Relaxed structures: Hf4CP4

Biaxial strain was applied to Hf4CP4 in the (001) plane. Positive strain is tensile. Indices refer to the conventional cell of the ordered crystal (I4/mmm). The atoms and the rest of the lattice relaxed, so that the only stress is the imposed one.

Hf4CP4 (I4/mmm), -1.2% biaxial strain in the (001) plane, relaxed in PBEsol (Quantum ESPRESSO):
{"group": "I4/mmm", "cell": {"a": 4.5, "c": 20.536}, "sites": [["C", "2b", 0, 0, 0.5], ["Hf", "4c", 0, 0.5, 0], ["Hf", "4e", 0, 0, 0.1981], ["P", "4d", 0, 0.5, 0.25], ["P", "4e", 0, 0, 0.0754]]}

Hf4CP4 (I4/mmm), -2.4% biaxial strain in the (001) plane, relaxed in PBEsol (Quantum ESPRESSO):
{"group": "I4/mmm", "cell": {"a": 4.445, "c": 20.837}, "sites": [["C", "2b", 0, 0, 0.5], ["Hf", "4c", 0, 0.5, 0], ["Hf", "4e", 0, 0, 0.1963], ["P", "4d", 0, 0.5, 0.25], ["P", "4e", 0, 0, 0.0753]]}

Hf4CP4 (I4/mmm), -3.6% biaxial strain in the (001) plane, relaxed in PBEsol (Quantum ESPRESSO):
{"group": "I4/mmm", "cell": {"a": 4.39, "c": 21.127}, "sites": [["C", "2b", 0, 0, 0.5], ["Hf", "4c", 0, 0.5, 0], ["Hf", "4e", 0, 0, 0.1946], ["P", "4d", 0, 0.5, 0.25], ["P", "4e", 0, 0, 0.0753]]}

Hf4CP4 (I4/mmm), -3.6% biaxial strain in the (001) plane, other dimensions held, relaxed in PBEsol (Quantum ESPRESSO):
{"group": "I4/mmm", "cell": {"a": 4.39, "c": 20.22}, "sites": [["C", "2b", 0, 0, 0.5], ["Hf", "4c", 0, 0.5, 0], ["Hf", "4e", 0, 0, 0.1968], ["P", "4d", 0, 0.5, 0.25], ["P", "4e", 0, 0, 0.0755]]}
